Relaxed surfaces of CeRh2B2C (I4/mmm)

Miller indices refer to the conventional cell with roughly a = 3.8 Å, c = 10.2 Å. A slab's termination, or an adsorbate's site, needn't be the most stable one. Unless it was free, the lattice is the bulk crystal's, which may come from another functional.

A (112) slab (12 B, 6 C, 6 Ce and 12 Rh atoms), relaxed in r2SCAN:
36
Lattice="5.4368 0 0 0 5.7652 0 0 0 28.9775" pbc="T T F"
B 0 2.77 8.154
C 0 1.38 8.521
Ce 2.718 1.458 8.519
Rh 1.393 4.273 8.5
Rh 4.044 4.273 8.5
B 0 0.046 9.193
B 2.718 3.867 10.162
Ce 0 2.618 10.944
C 2.718 2.574 10.918
Rh 1.357 5.478 10.881
Rh 4.08 5.478 10.881
B 2.718 1.242 11.616
B 0 5.177 12.58
Rh 1.358 0.962 13.295
Rh 4.079 0.962 13.295
C 0 3.861 13.312
Ce 2.718 3.85 13.288
B 0 2.524 14.007
B 2.718 0.67 14.977
Rh 1.36 2.233 15.69
Rh 4.077 2.233 15.69
Ce 0 5.11 15.695
C 2.718 5.098 15.671
B 2.718 3.783 16.405
B 0 1.953 17.367
Ce 2.718 0.569 18.039
C 0 0.622 18.068
Rh 1.361 3.483 18.104
Rh 4.076 3.483 18.104
B 0 5.088 18.818
B 2.718 3.157 19.785
Ce 0 1.696 20.444
C 2.718 1.829 20.463
Rh 1.326 4.693 20.489
Rh 4.111 4.693 20.489
B 2.718 0.436 20.825

A (110) slab (16 B, 8 C, 8 Ce and 16 Rh atoms), relaxed in r2SCAN:
48
Lattice="5.4336 0 0 0 10.1699 0 0 0 26.4536" pbc="T T F"
Rh 1.358 2.542 7.916
Rh 4.075 2.542 7.916
Ce 2.717 0.065 9.14
B 0 1.454 9.122
B 2.717 3.631 9.122
Ce 0 5.02 9.14
C 2.717 5.117 9.161
C 0 10.138 9.161
B 2.717 6.535 9.395
B 0 8.72 9.395
Rh 1.358 2.542 10.533
Rh 4.075 2.542 10.533
Rh 1.358 7.627 10.481
Rh 4.075 7.627 10.481
C 2.717 0.003 11.834
C 0 5.082 11.834
B 0 6.581 11.828
B 2.717 8.674 11.828
Ce 0 0.062 11.903
B 2.717 1.507 11.879
B 0 3.578 11.879
Ce 2.717 5.023 11.903
Rh 1.358 7.627 13.204
Rh 4.075 7.627 13.204
Rh 1.358 2.542 13.251
Rh 4.075 2.542 13.251
B 0 1.496 14.626
B 2.717 3.589 14.626
Ce 0 5.147 14.551
C 2.717 5.088 14.62
B 2.717 6.592 14.575
B 0 8.663 14.575
Ce 2.717 10.108 14.551
C 0 10.167 14.62
Rh 1.358 7.627 15.921
Rh 4.075 7.627 15.921
Rh 1.358 2.542 15.973
Rh 4.075 2.542 15.973
B 2.717 1.45 17.059
B 0 3.635 17.059
C 2.717 0.032 17.293
C 0 5.053 17.293
Ce 2.717 5.15 17.314
B 0 6.539 17.332
B 2.717 8.716 17.332
Ce 0 10.105 17.314
Rh 1.358 7.627 18.538
Rh 4.075 7.627 18.538

A (101) slab (12 B, 6 C, 6 Ce and 12 Rh atoms, net moment 0.1 μB), relaxed in r2SCAN:
36
Lattice="5.7652 0 0 2.5605 7.2475 0 0 0 26.3653" pbc="T T F"
Ce 4.324 0.426 8.081
Rh 1.588 1.412 8.679
Rh 3.005 5.127 8.794
B 3.13 2.918 9.161
B 4.478 6.62 9.233
C 4.455 2.452 9.586
C 5.808 6.166 9.674
B 5.774 2.031 10.145
B 7.143 5.622 10.086
Rh 1.562 3.498 10.438
Rh 2.87 7.168 10.518
Ce 4.493 4.529 11.311
Ce 3.155 0.935 11.46
Rh 6.075 1.945 12.285
Rh 7.361 5.544 12.271
B 1.897 3.425 12.606
B 3.155 7.026 12.666
C 3.211 2.967 13.173
C 4.478 6.557 13.187
B 4.532 2.497 13.702
B 5.794 6.097 13.751
Rh 4.819 0.33 14.077
Rh 6.096 3.979 14.09
Ce 1.98 1.343 14.9
Ce 3.2 4.989 15.055
Rh 4.821 2.355 15.847
Rh 6.129 6.024 15.923
B 5.124 0.247 16.214
B 6.311 3.898 16.279
C 1.877 3.344 16.689
C 3.24 7.076 16.772
B 3.21 2.899 17.129
B 4.563 6.602 17.206
Rh 4.684 4.4 17.567
Rh 3.545 0.861 17.685
Ce 0.814 1.825 18.29

A (001) slab (8 B, 4 C, 4 Ce and 8 Rh atoms), relaxed in r2SCAN with the first 10 atoms held:
24
Lattice="5.4368 0 0 0 5.4336 0 0 0 24.2472" pbc="T T F"
Rh 1.359 1.358 10.332
Rh 4.078 1.358 10.332
Rh 1.359 4.075 10.332
Rh 4.078 4.075 10.332
B 0 0 11.372
B 2.718 2.717 11.372
C 0 0 12.875
Ce 2.718 0 12.875
Ce 0 2.717 12.875
C 2.718 2.717 12.875
C 2.718 0 7.707
C 0 2.717 7.707
Ce 0 0 7.829
Ce 2.718 2.717 7.829
B 2.718 0 9.215
B 0 2.717 9.215
B 0 0 14.393
B 2.718 2.717 14.393
Rh 1.359 1.358 15.474
Rh 4.078 1.358 15.474
Rh 1.359 4.075 15.474
Rh 4.078 4.075 15.474
B 2.718 0 16.087
B 0 2.717 16.087
